Relaxed structures from a DFT study of an adlayer of BH on Ir(111)

They can include metastable forms and reference structures, such as a clean host or a free molecule. Learned potentials proposed many of the starting structures, and made any amorphous part.

A slab (B12H12Ir96), relaxed in rev-vdW-DF2 with the first 64 atoms held:
120
Lattice="10.9144 0 0 -5.4572 9.4522 0 0 0 27.5" pbc="T T F"
Ir 1.364 0.788 6
Ir 4.093 0.788 6
Ir 6.822 0.788 6
Ir 9.55 0.788 6
Ir 0 3.151 6
Ir 2.729 3.151 6
Ir 5.457 3.151 6
Ir 8.186 3.151 6
Ir -1.364 5.514 6
Ir 1.364 5.514 6
Ir 4.093 5.514 6
Ir 6.822 5.514 6
Ir -2.729 7.877 6
Ir 0 7.877 6
Ir 2.729 7.877 6
Ir 5.457 7.877 6
Ir 0 0 8.228
Ir 2.729 0 8.228
Ir 5.457 0 8.228
Ir 8.186 0 8.228
Ir -1.364 2.363 8.228
Ir 1.364 2.363 8.228
Ir 4.093 2.363 8.228
Ir 6.822 2.363 8.228
Ir -2.729 4.726 8.228
Ir 0 4.726 8.228
Ir 2.729 4.726 8.228
Ir 5.457 4.726 8.228
Ir -4.093 7.089 8.228
Ir -1.364 7.089 8.228
Ir 1.364 7.089 8.228
Ir 4.093 7.089 8.228
Ir 0 1.575 10.456
Ir 2.729 1.575 10.456
Ir 5.457 1.575 10.456
Ir 8.186 1.575 10.456
Ir -1.364 3.938 10.456
Ir 1.364 3.938 10.456
Ir 4.093 3.938 10.456
Ir 6.822 3.938 10.456
Ir -2.729 6.301 10.456
Ir 0 6.301 10.456
Ir 2.729 6.301 10.456
Ir 5.457 6.301 10.456
Ir -4.093 8.665 10.456
Ir -1.364 8.665 10.456
Ir 1.364 8.665 10.456
Ir 4.093 8.665 10.456
Ir 1.364 0.788 12.684
Ir 4.093 0.788 12.684
Ir 6.822 0.788 12.684
Ir 9.55 0.788 12.684
Ir 0 3.151 12.684
Ir 2.729 3.151 12.684
Ir 5.457 3.151 12.684
Ir 8.186 3.151 12.684
Ir -1.364 5.514 12.684
Ir 1.364 5.514 12.684
Ir 4.093 5.514 12.684
Ir 6.822 5.514 12.684
Ir -2.729 7.877 12.684
Ir 0 7.877 12.684
Ir 2.729 7.877 12.684
Ir 5.457 7.877 12.684
Ir 2.732 0.001 14.913
Ir -1.352 2.356 14.878
Ir 1.376 2.359 14.906
Ir 4.09 2.358 14.903
Ir 6.817 2.353 14.878
Ir 0.005 4.724 14.899
Ir 2.733 4.726 14.911
Ir 5.461 4.72 14.896
Ir -2.726 4.75 14.88
Ir -4.088 7.093 14.905
Ir -1.364 7.095 14.905
Ir 1.362 7.082 14.898
Ir 4.1 7.08 14.903
Ir -5.445 9.44 14.898
Ir -0.008 9.44 14.893
Ir 2.731 9.442 14.888
Ir 8.201 1.591 17.063
Ir -1.399 3.901 17.133
Ir 6.892 3.891 17.131
Ir -0.031 1.571 17.192
Ir 5.518 1.563 17.195
Ir 1.36 3.92 17.244
Ir 4.132 3.917 17.246
Ir -2.711 6.273 17.189
Ir 0.001 6.283 17.247
Ir 2.744 6.304 17.241
Ir 5.489 6.279 17.248
Ir 1.401 8.675 17.188
Ir 4.082 8.682 17.188
Ir 2.746 1.566 17.253
Ir -4.084 8.657 17.265
Ir -1.343 8.656 17.267
B -0.103 4.649 18.632
B 5.6 4.647 18.627
B 5.57 0.036 18.664
B 10.836 0.04 18.658
B 1.308 2.329 18.666
B 4.183 2.327 18.669
B 2.748 4.709 18.679
B -4.035 7.039 18.677
B -1.39 7.036 18.681
B 1.388 7.14 18.667
B 4.108 7.141 18.662
B -2.715 9.446 18.708
H -0.21 4.588 19.822
H 5.719 4.58 19.816
H 5.573 0.036 19.859
H 10.836 0.042 19.854
H 1.291 2.303 19.861
H 4.203 2.301 19.863
H 2.749 4.709 19.874
H -4.007 7.025 19.871
H -1.413 7.022 19.875
H 1.376 7.155 19.862
H 4.124 7.16 19.857
H -2.714 9.449 19.901

A slab (B12H12Ir96), relaxed in rev-vdW-DF2 with the first 64 atoms held:
120
Lattice="10.9144 0 0 -5.4572 9.4522 0 0 0 27.5" pbc="T T F"
Ir 1.364 0.788 6
Ir 4.093 0.788 6
Ir 6.822 0.788 6
Ir 9.55 0.788 6
Ir 0 3.151 6
Ir 2.729 3.151 6
Ir 5.457 3.151 6
Ir 8.186 3.151 6
Ir -1.364 5.514 6
Ir 1.364 5.514 6
Ir 4.093 5.514 6
Ir 6.822 5.514 6
Ir -2.729 7.877 6
Ir 0 7.877 6
Ir 2.729 7.877 6
Ir 5.457 7.877 6
Ir 0 0 8.228
Ir 2.729 0 8.228
Ir 5.457 0 8.228
Ir 8.186 0 8.228
Ir -1.364 2.363 8.228
Ir 1.364 2.363 8.228
Ir 4.093 2.363 8.228
Ir 6.822 2.363 8.228
Ir -2.729 4.726 8.228
Ir 0 4.726 8.228
Ir 2.729 4.726 8.228
Ir 5.457 4.726 8.228
Ir -4.093 7.089 8.228
Ir -1.364 7.089 8.228
Ir 1.364 7.089 8.228
Ir 4.093 7.089 8.228
Ir 0 1.575 10.456
Ir 2.729 1.575 10.456
Ir 5.457 1.575 10.456
Ir 8.186 1.575 10.456
Ir -1.364 3.938 10.456
Ir 1.364 3.938 10.456
Ir 4.093 3.938 10.456
Ir 6.822 3.938 10.456
Ir -2.729 6.301 10.456
Ir 0 6.301 10.456
Ir 2.729 6.301 10.456
Ir 5.457 6.301 10.456
Ir -4.093 8.665 10.456
Ir -1.364 8.665 10.456
Ir 1.364 8.665 10.456
Ir 4.093 8.665 10.456
Ir 1.364 0.788 12.684
Ir 4.093 0.788 12.684
Ir 6.822 0.788 12.684
Ir 9.55 0.788 12.684
Ir 0 3.151 12.684
Ir 2.729 3.151 12.684
Ir 5.457 3.151 12.684
Ir 8.186 3.151 12.684
Ir -1.364 5.514 12.684
Ir 1.364 5.514 12.684
Ir 4.093 5.514 12.684
Ir 6.822 5.514 12.684
Ir -2.729 7.877 12.684
Ir 0 7.877 12.684
Ir 2.729 7.877 12.684
Ir 5.457 7.877 12.684
Ir 2.73 0.009 14.883
Ir 5.457 -0.001 14.905
Ir 1.373 2.359 14.899
Ir 4.09 2.368 14.912
Ir 6.816 2.355 14.902
Ir 9.549 2.361 14.906
Ir 0.021 4.708 14.874
Ir 2.739 4.725 14.909
Ir 5.458 4.719 14.9
Ir 8.167 4.709 14.879
Ir -1.357 7.101 14.872
Ir 1.368 7.088 14.909
Ir 4.095 7.09 14.912
Ir 6.816 7.086 14.893
Ir 5.452 9.442 14.899
Ir 2.734 9.45 14.904
Ir -1.353 3.992 17.13
Ir -2.657 6.281 17.135
Ir -0.036 6.258 17.131
Ir -1.376 8.645 17.12
Ir 2.743 1.546 17.186
Ir 0.026 1.577 17.243
Ir 8.202 1.584 17.247
Ir 1.358 3.945 17.19
Ir 6.853 3.936 17.185
Ir -4.038 8.653 17.184
Ir 4.114 8.656 17.249
Ir 5.457 1.559 17.256
Ir 4.11 3.932 17.269
Ir 2.729 6.289 17.251
Ir 5.503 6.287 17.259
Ir 1.357 8.644 17.253
B 1.411 2.378 18.647
B -1.339 2.491 18.623
B 1.255 7.012 18.631
B -3.915 7.098 18.616
B -0.096 9.376 18.638
B 4.055 2.31 18.683
B 6.848 2.409 18.674
B 2.681 4.7 18.68
B 5.542 4.703 18.684
B 4.121 7.074 18.692
B -5.359 9.427 18.662
B 2.737 9.444 18.69
H 1.439 2.391 19.841
H -1.332 2.614 19.814
H 1.141 6.94 19.821
H -3.824 7.05 19.81
H -0.222 9.309 19.827
H 4.033 2.292 19.877
H 6.838 2.426 19.869
H 2.659 4.69 19.874
H 5.563 4.684 19.879
H 4.116 7.066 19.886
H -5.336 9.408 19.857
H 2.737 9.447 19.885

A slab (B14H14Ir96), relaxed in rev-vdW-DF2 with the first 64 atoms held:
124
Lattice="10.9144 0 0 -5.4572 9.4522 0 0 0 27.5" pbc="T T F"
Ir 1.364 0.788 6
Ir 4.093 0.788 6
Ir 6.822 0.788 6
Ir 9.55 0.788 6
Ir 0 3.151 6
Ir 2.729 3.151 6
Ir 5.457 3.151 6
Ir 8.186 3.151 6
Ir -1.364 5.514 6
Ir 1.364 5.514 6
Ir 4.093 5.514 6
Ir 6.822 5.514 6
Ir -2.729 7.877 6
Ir 0 7.877 6
Ir 2.729 7.877 6
Ir 5.457 7.877 6
Ir 0 0 8.228
Ir 2.729 0 8.228
Ir 5.457 0 8.228
Ir 8.186 0 8.228
Ir -1.364 2.363 8.228
Ir 1.364 2.363 8.228
Ir 4.093 2.363 8.228
Ir 6.822 2.363 8.228
Ir -2.729 4.726 8.228
Ir 0 4.726 8.228
Ir 2.729 4.726 8.228
Ir 5.457 4.726 8.228
Ir -4.093 7.089 8.228
Ir -1.364 7.089 8.228
Ir 1.364 7.089 8.228
Ir 4.093 7.089 8.228
Ir 0 1.575 10.456
Ir 2.729 1.575 10.456
Ir 5.457 1.575 10.456
Ir 8.186 1.575 10.456
Ir -1.364 3.938 10.456
Ir 1.364 3.938 10.456
Ir 4.093 3.938 10.456
Ir 6.822 3.938 10.456
Ir -2.729 6.301 10.456
Ir 0 6.301 10.456
Ir 2.729 6.301 10.456
Ir 5.457 6.301 10.456
Ir -4.093 8.665 10.456
Ir -1.364 8.665 10.456
Ir 1.364 8.665 10.456
Ir 4.093 8.665 10.456
Ir 1.364 0.788 12.684
Ir 4.093 0.788 12.684
Ir 6.822 0.788 12.684
Ir 9.55 0.788 12.684
Ir 0 3.151 12.684
Ir 2.729 3.151 12.684
Ir 5.457 3.151 12.684
Ir 8.186 3.151 12.684
Ir -1.364 5.514 12.684
Ir 1.364 5.514 12.684
Ir 4.093 5.514 12.684
Ir 6.822 5.514 12.684
Ir -2.729 7.877 12.684
Ir 0 7.877 12.684
Ir 2.729 7.877 12.684
Ir 5.457 7.877 12.684
Ir 0.002 0.001 14.91
Ir 2.733 0.006 14.899
Ir 5.46 0.009 14.891
Ir 8.186 0.007 14.9
Ir -1.359 2.361 14.905
Ir 1.365 2.36 14.905
Ir 4.093 2.361 14.906
Ir 6.826 2.362 14.907
Ir 0 4.731 14.9
Ir 2.738 4.721 14.904
Ir 5.459 4.722 14.911
Ir 8.178 4.723 14.903
Ir -1.368 7.081 14.878
Ir 1.38 7.082 14.881
Ir 4.103 7.088 14.895
Ir 6.822 7.086 14.894
Ir 0.016 6.326 17.113
Ir 0.016 1.571 17.244
Ir 2.747 1.563 17.25
Ir -1.347 3.954 17.249
Ir 1.377 3.954 17.247
Ir -2.694 6.306 17.177
Ir 2.728 6.308 17.179
Ir -4.061 8.649 17.241
Ir -1.331 8.62 17.186
Ir 1.365 8.622 17.183
Ir 4.093 8.65 17.241
Ir 5.474 1.555 17.261
Ir 8.2 1.564 17.252
Ir 4.108 3.93 17.254
Ir 6.84 3.931 17.257
Ir 5.475 6.295 17.254
B 0.017 4.86 18.632
B 4.109 2.347 18.701
B 6.835 2.347 18.703
B -1.349 2.369 18.691
B 1.38 2.369 18.689
B 5.471 4.722 18.701
B -2.694 4.792 18.673
B 2.725 4.79 18.671
B -4.014 7.061 18.67
B 4.048 7.061 18.671
B 0.016 9.326 18.659
B -5.442 9.437 18.679
B -2.653 9.392 18.665
B 2.683 9.389 18.667
H 0.017 4.991 19.822
H -1.345 2.373 19.886
H 1.382 2.374 19.883
H 4.108 2.353 19.895
H 6.84 2.353 19.897
H 5.473 4.718 19.895
H -2.698 4.813 19.868
H 2.732 4.808 19.866
H -3.997 7.05 19.864
H 4.037 7.051 19.865
H 0.019 9.328 19.855
H -5.439 9.427 19.874
H -2.628 9.385 19.86
H 2.663 9.383 19.862

A slab (B14H14Ir96), relaxed in rev-vdW-DF2 with the first 64 atoms held:
124
Lattice="10.9144 0 0 -5.4572 9.4522 0 0 0 27.5" pbc="T T F"
Ir 1.364 0.788 6
Ir 4.093 0.788 6
Ir 6.822 0.788 6
Ir 9.55 0.788 6
Ir 0 3.151 6
Ir 2.729 3.151 6
Ir 5.457 3.151 6
Ir 8.186 3.151 6
Ir -1.364 5.514 6
Ir 1.364 5.514 6
Ir 4.093 5.514 6
Ir 6.822 5.514 6
Ir -2.729 7.877 6
Ir 0 7.877 6
Ir 2.729 7.877 6
Ir 5.457 7.877 6
Ir 0 0 8.228
Ir 2.729 0 8.228
Ir 5.457 0 8.228
Ir 8.186 0 8.228
Ir -1.364 2.363 8.228
Ir 1.364 2.363 8.228
Ir 4.093 2.363 8.228
Ir 6.822 2.363 8.228
Ir -2.729 4.726 8.228
Ir 0 4.726 8.228
Ir 2.729 4.726 8.228
Ir 5.457 4.726 8.228
Ir -4.093 7.089 8.228
Ir -1.364 7.089 8.228
Ir 1.364 7.089 8.228
Ir 4.093 7.089 8.228
Ir 0 1.575 10.456
Ir 2.729 1.575 10.456
Ir 5.457 1.575 10.456
Ir 8.186 1.575 10.456
Ir -1.364 3.938 10.456
Ir 1.364 3.938 10.456
Ir 4.093 3.938 10.456
Ir 6.822 3.938 10.456
Ir -2.729 6.301 10.456
Ir 0 6.301 10.456
Ir 2.729 6.301 10.456
Ir 5.457 6.301 10.456
Ir -4.093 8.665 10.456
Ir -1.364 8.665 10.456
Ir 1.364 8.665 10.456
Ir 4.093 8.665 10.456
Ir 1.364 0.788 12.684
Ir 4.093 0.788 12.684
Ir 6.822 0.788 12.684
Ir 9.55 0.788 12.684
Ir 0 3.151 12.684
Ir 2.729 3.151 12.684
Ir 5.457 3.151 12.684
Ir 8.186 3.151 12.684
Ir -1.364 5.514 12.684
Ir 1.364 5.514 12.684
Ir 4.093 5.514 12.684
Ir 6.822 5.514 12.684
Ir -2.729 7.877 12.684
Ir 0 7.877 12.684
Ir 2.729 7.877 12.684
Ir 5.457 7.877 12.684
Ir 0.004 -0.001 14.912
Ir 2.721 0.004 14.885
Ir 5.461 0.007 14.902
Ir 8.199 0.006 14.886
Ir -1.36 2.361 14.914
Ir 1.366 2.36 14.912
Ir 4.095 2.364 14.897
Ir 6.825 2.366 14.897
Ir 0.002 4.712 14.886
Ir 2.733 4.72 14.899
Ir 5.459 4.725 14.913
Ir 8.185 4.721 14.897
Ir -1.368 7.083 14.902
Ir 1.377 7.081 14.904
Ir 4.101 7.089 14.899
Ir 6.822 7.087 14.897
Ir 2.766 1.547 17.245
Ir 8.183 1.548 17.245
Ir 0.017 1.565 17.242
Ir 5.476 1.569 17.174
Ir -1.343 3.954 17.245
Ir 1.376 3.954 17.245
Ir -2.713 6.288 17.175
Ir 0.015 6.338 17.193
Ir 2.746 6.292 17.175
Ir -4.049 8.646 17.244
Ir -1.306 8.63 17.199
Ir 1.341 8.633 17.193
Ir 4.085 8.647 17.246
Ir 4.105 3.926 17.259
Ir 6.844 3.925 17.263
Ir 5.474 6.297 17.259
B 4.16 2.308 18.674
B 6.788 2.306 18.679
B -1.355 2.358 18.681
B 1.389 2.359 18.68
B 5.472 4.718 18.703
B -2.695 4.785 18.678
B 0.019 4.83 18.674
B 2.731 4.783 18.674
B -4.014 7.058 18.674
B 4.044 7.06 18.674
B 0.017 7.865 18.696
B -5.442 9.434 18.678
B -2.613 9.385 18.674
B 2.645 9.384 18.674
H 4.178 2.298 19.869
H 6.775 2.297 19.874
H -1.363 2.363 19.875
H 1.402 2.362 19.874
H 5.473 4.717 19.897
H -2.694 4.8 19.871
H 2.735 4.799 19.869
H 0.02 4.855 19.869
H -3.995 7.046 19.869
H 4.034 7.048 19.869
H 0.02 7.864 19.892
H -5.438 9.419 19.872
H -2.589 9.371 19.869
H 2.625 9.371 19.869

A slab (B14H14Ir96), relaxed in rev-vdW-DF2 with the first 64 atoms held:
124
Lattice="10.9144 0 0 -5.4572 9.4522 0 0 0 27.5" pbc="T T F"
Ir 1.364 0.788 6
Ir 4.093 0.788 6
Ir 6.822 0.788 6
Ir 9.55 0.788 6
Ir 0 3.151 6
Ir 2.729 3.151 6
Ir 5.457 3.151 6
Ir 8.186 3.151 6
Ir -1.364 5.514 6
Ir 1.364 5.514 6
Ir 4.093 5.514 6
Ir 6.822 5.514 6
Ir -2.729 7.877 6
Ir 0 7.877 6
Ir 2.729 7.877 6
Ir 5.457 7.877 6
Ir 0 0 8.228
Ir 2.729 0 8.228
Ir 5.457 0 8.228
Ir 8.186 0 8.228
Ir -1.364 2.363 8.228
Ir 1.364 2.363 8.228
Ir 4.093 2.363 8.228
Ir 6.822 2.363 8.228
Ir -2.729 4.726 8.228
Ir 0 4.726 8.228
Ir 2.729 4.726 8.228
Ir 5.457 4.726 8.228
Ir -4.093 7.089 8.228
Ir -1.364 7.089 8.228
Ir 1.364 7.089 8.228
Ir 4.093 7.089 8.228
Ir 0 1.575 10.456
Ir 2.729 1.575 10.456
Ir 5.457 1.575 10.456
Ir 8.186 1.575 10.456
Ir -1.364 3.938 10.456
Ir 1.364 3.938 10.456
Ir 4.093 3.938 10.456
Ir 6.822 3.938 10.456
Ir -2.729 6.301 10.456
Ir 0 6.301 10.456
Ir 2.729 6.301 10.456
Ir 5.457 6.301 10.456
Ir -4.093 8.665 10.456
Ir -1.364 8.665 10.456
Ir 1.364 8.665 10.456
Ir 4.093 8.665 10.456
Ir 1.364 0.788 12.684
Ir 4.093 0.788 12.684
Ir 6.822 0.788 12.684
Ir 9.55 0.788 12.684
Ir 0 3.151 12.684
Ir 2.729 3.151 12.684
Ir 5.457 3.151 12.684
Ir 8.186 3.151 12.684
Ir -1.364 5.514 12.684
Ir 1.364 5.514 12.684
Ir 4.093 5.514 12.684
Ir 6.822 5.514 12.684
Ir -2.729 7.877 12.684
Ir 0 7.877 12.684
Ir 2.729 7.877 12.684
Ir 5.457 7.877 12.684
Ir -1.357 2.361 14.901
Ir 1.368 2.361 14.91
Ir 4.097 2.365 14.902
Ir 6.816 2.366 14.891
Ir -2.721 4.722 14.888
Ir 0.006 4.721 14.901
Ir 2.731 4.725 14.9
Ir 5.457 4.722 14.902
Ir -4.089 7.091 14.902
Ir -1.37 7.092 14.891
Ir 1.372 7.087 14.901
Ir 4.096 7.087 14.91
Ir -2.728 9.448 14.902
Ir 0.008 9.448 14.888
Ir 2.734 9.447 14.901
Ir -5.455 9.451 14.901
Ir 5.471 1.547 17.182
Ir 2.757 1.559 17.248
Ir 8.18 1.579 17.24
Ir -1.37 3.942 17.173
Ir 6.853 3.941 17.182
Ir -2.715 6.273 17.182
Ir -0.006 6.305 17.24
Ir 5.486 6.285 17.248
Ir -1.333 8.667 17.182
Ir 1.359 8.668 17.173
Ir 0.01 1.569 17.25
Ir 1.375 3.933 17.25
Ir 4.112 3.927 17.26
Ir 2.739 6.295 17.25
Ir -4.074 8.653 17.26
Ir 4.104 8.659 17.25
B 6.794 2.379 18.648
B -1.392 7.105 18.648
B 4.162 2.309 18.676
B -1.379 2.425 18.664
B 1.378 2.355 18.69
B -0.061 4.708 18.664
B 2.742 4.719 18.7
B 5.539 4.694 18.676
B -4.024 7.034 18.676
B 4.107 7.081 18.691
B 1.35 7.151 18.664
B -5.444 9.445 18.7
B -2.647 9.42 18.676
B 2.668 9.434 18.664
H 6.776 2.389 19.843
H -1.41 7.115 19.842
H 1.393 2.347 19.884
H 4.177 2.293 19.87
H -1.381 2.435 19.859
H -0.071 4.705 19.859
H 2.74 4.719 19.894
H 5.56 4.689 19.87
H -4.009 7.019 19.871
H 4.122 7.072 19.884
H 1.348 7.162 19.858
H -5.445 9.445 19.894
H -2.626 9.414 19.87
H 2.659 9.43 19.859

A slab (B16H16Ir96), relaxed in rev-vdW-DF2 with the first 64 atoms held:
128
Lattice="10.9144 0 0 -5.4572 9.4522 0 0 0 27.5" pbc="T T F"
Ir 1.364 0.788 6
Ir 4.093 0.788 6
Ir 6.822 0.788 6
Ir 9.55 0.788 6
Ir 0 3.151 6
Ir 2.729 3.151 6
Ir 5.457 3.151 6
Ir 8.186 3.151 6
Ir -1.364 5.514 6
Ir 1.364 5.514 6
Ir 4.093 5.514 6
Ir 6.822 5.514 6
Ir -2.729 7.877 6
Ir 0 7.877 6
Ir 2.729 7.877 6
Ir 5.457 7.877 6
Ir 0 0 8.228
Ir 2.729 0 8.228
Ir 5.457 0 8.228
Ir 8.186 0 8.228
Ir -1.364 2.363 8.228
Ir 1.364 2.363 8.228
Ir 4.093 2.363 8.228
Ir 6.822 2.363 8.228
Ir -2.729 4.726 8.228
Ir 0 4.726 8.228
Ir 2.729 4.726 8.228
Ir 5.457 4.726 8.228
Ir -4.093 7.089 8.228
Ir -1.364 7.089 8.228
Ir 1.364 7.089 8.228
Ir 4.093 7.089 8.228
Ir 0 1.575 10.456
Ir 2.729 1.575 10.456
Ir 5.457 1.575 10.456
Ir 8.186 1.575 10.456
Ir -1.364 3.938 10.456
Ir 1.364 3.938 10.456
Ir 4.093 3.938 10.456
Ir 6.822 3.938 10.456
Ir -2.729 6.301 10.456
Ir 0 6.301 10.456
Ir 2.729 6.301 10.456
Ir 5.457 6.301 10.456
Ir -4.093 8.665 10.456
Ir -1.364 8.665 10.456
Ir 1.364 8.665 10.456
Ir 4.093 8.665 10.456
Ir 1.364 0.788 12.684
Ir 4.093 0.788 12.684
Ir 6.822 0.788 12.684
Ir 9.55 0.788 12.684
Ir 0 3.151 12.684
Ir 2.729 3.151 12.684
Ir 5.457 3.151 12.684
Ir 8.186 3.151 12.684
Ir -1.364 5.514 12.684
Ir 1.364 5.514 12.684
Ir 4.093 5.514 12.684
Ir 6.822 5.514 12.684
Ir -2.729 7.877 12.684
Ir 0 7.877 12.684
Ir 2.729 7.877 12.684
Ir 5.457 7.877 12.684
Ir -1.363 2.361 14.9
Ir 1.366 2.361 14.9
Ir 4.094 2.361 14.9
Ir 6.823 2.361 14.9
Ir -2.727 4.724 14.9
Ir 0.001 4.724 14.9
Ir 2.73 4.724 14.9
Ir 5.459 4.724 14.901
Ir -4.092 7.087 14.9
Ir -1.363 7.087 14.9
Ir 1.366 7.087 14.9
Ir 4.094 7.087 14.9
Ir -5.456 9.45 14.9
Ir -2.727 9.45 14.9
Ir 0.001 9.45 14.9
Ir 2.73 9.45 14.9
Ir 0.014 1.565 17.24
Ir 2.742 1.565 17.241
Ir 5.471 1.565 17.24
Ir 8.199 1.565 17.241
Ir -1.351 3.928 17.241
Ir 1.378 3.928 17.24
Ir 4.106 3.928 17.24
Ir 6.835 3.928 17.241
Ir -2.715 6.291 17.24
Ir 0.014 6.291 17.241
Ir 2.742 6.291 17.241
Ir 5.471 6.291 17.24
Ir -4.079 8.654 17.241
Ir -1.351 8.654 17.241
Ir 1.378 8.654 17.241
Ir 4.106 8.654 17.24
B -1.353 2.354 18.686
B 1.375 2.354 18.686
B 4.103 2.354 18.686
B 6.832 2.354 18.687
B -2.718 4.718 18.686
B 0.011 4.717 18.686
B 2.74 4.718 18.686
B 5.469 4.717 18.686
B -4.082 7.081 18.686
B -1.353 7.08 18.686
B 1.375 7.08 18.686
B 4.104 7.08 18.686
B -5.447 9.444 18.686
B -2.718 9.444 18.686
B 0.011 9.444 18.686
B 2.739 9.444 18.686
H -1.351 2.353 19.88
H 1.378 2.353 19.88
H 4.107 2.353 19.88
H 6.835 2.353 19.881
H -2.715 4.716 19.88
H 0.014 4.716 19.88
H 2.743 4.716 19.88
H 5.471 4.716 19.881
H -4.079 7.079 19.88
H -1.35 7.079 19.88
H 1.378 7.079 19.88
H 4.107 7.079 19.88
H -5.443 9.442 19.88
H -2.715 9.442 19.88
H 0.014 9.442 19.88
H 2.742 9.442 19.88

A slab (B16H16Ir96), relaxed in rev-vdW-DF2 with the first 64 atoms held:
128
Lattice="10.9144 0 0 -5.4572 9.4522 0 0 0 27.5" pbc="T T F"
Ir 1.364 0.788 6
Ir 4.093 0.788 6
Ir 6.822 0.788 6
Ir 9.55 0.788 6
Ir 0 3.151 6
Ir 2.729 3.151 6
Ir 5.457 3.151 6
Ir 8.186 3.151 6
Ir -1.364 5.514 6
Ir 1.364 5.514 6
Ir 4.093 5.514 6
Ir 6.822 5.514 6
Ir -2.729 7.877 6
Ir 0 7.877 6
Ir 2.729 7.877 6
Ir 5.457 7.877 6
Ir 0 0 8.228
Ir 2.729 0 8.228
Ir 5.457 0 8.228
Ir 8.186 0 8.228
Ir -1.364 2.363 8.228
Ir 1.364 2.363 8.228
Ir 4.093 2.363 8.228
Ir 6.822 2.363 8.228
Ir -2.729 4.726 8.228
Ir 0 4.726 8.228
Ir 2.729 4.726 8.228
Ir 5.457 4.726 8.228
Ir -4.093 7.089 8.228
Ir -1.364 7.089 8.228
Ir 1.364 7.089 8.228
Ir 4.093 7.089 8.228
Ir 0 1.575 10.456
Ir 2.729 1.575 10.456
Ir 5.457 1.575 10.456
Ir 8.186 1.575 10.456
Ir -1.364 3.938 10.456
Ir 1.364 3.938 10.456
Ir 4.093 3.938 10.456
Ir 6.822 3.938 10.456
Ir -2.729 6.301 10.456
Ir 0 6.301 10.456
Ir 2.729 6.301 10.456
Ir 5.457 6.301 10.456
Ir -4.093 8.665 10.456
Ir -1.364 8.665 10.456
Ir 1.364 8.665 10.456
Ir 4.093 8.665 10.456
Ir 1.364 0.788 12.684
Ir 4.093 0.788 12.684
Ir 6.822 0.788 12.684
Ir 9.55 0.788 12.684
Ir 0 3.151 12.684
Ir 2.729 3.151 12.684
Ir 5.457 3.151 12.684
Ir 8.186 3.151 12.684
Ir -1.364 5.514 12.684
Ir 1.364 5.514 12.684
Ir 4.093 5.514 12.684
Ir 6.822 5.514 12.684
Ir -2.729 7.877 12.684
Ir 0 7.877 12.684
Ir 2.729 7.877 12.684
Ir 5.457 7.877 12.684
Ir -0.001 0.001 14.892
Ir 2.727 0.001 14.892
Ir 5.456 0.001 14.892
Ir 8.185 0.001 14.892
Ir -1.366 2.364 14.892
Ir 1.363 2.364 14.892
Ir 4.092 2.364 14.892
Ir 6.82 2.364 14.892
Ir -2.73 4.727 14.892
Ir -0.001 4.727 14.892
Ir 2.727 4.727 14.892
Ir 5.456 4.727 14.892
Ir -4.094 7.09 14.892
Ir -1.365 7.09 14.892
Ir 1.363 7.09 14.892
Ir 4.092 7.09 14.892
Ir 0.023 1.562 17.271
Ir 2.751 1.562 17.271
Ir 5.48 1.562 17.271
Ir 8.209 1.562 17.271
Ir -1.342 3.925 17.27
Ir 1.387 3.925 17.27
Ir 4.116 3.925 17.271
Ir 6.844 3.925 17.27
Ir -2.706 6.288 17.271
Ir 0.023 6.288 17.271
Ir 2.751 6.288 17.27
Ir 5.48 6.288 17.271
Ir -4.07 8.652 17.27
Ir -1.342 8.651 17.271
Ir 1.387 8.651 17.27
Ir 4.116 8.651 17.27
B 1.385 0.776 18.721
B 4.114 0.776 18.721
B 6.842 0.776 18.721
B 9.571 0.776 18.721
B 0.021 3.139 18.721
B 2.75 3.138 18.721
B 5.478 3.139 18.721
B 8.207 3.138 18.721
B -1.343 5.502 18.721
B 1.385 5.502 18.721
B 4.114 5.502 18.721
B 6.842 5.501 18.721
B -2.708 7.864 18.721
B 0.021 7.865 18.721
B 2.749 7.865 18.721
B 5.479 7.864 18.721
H 1.383 0.776 19.914
H 4.111 0.777 19.914
H 6.839 0.777 19.914
H 9.569 0.777 19.914
H 0.019 3.141 19.914
H 2.747 3.14 19.914
H 5.475 3.14 19.914
H 8.204 3.14 19.914
H -1.346 5.503 19.914
H 1.383 5.503 19.914
H 4.11 5.503 19.915
H 6.839 5.503 19.914
H -2.711 7.867 19.914
H 0.019 7.867 19.914
H 2.747 7.867 19.914
H 5.476 7.867 19.914
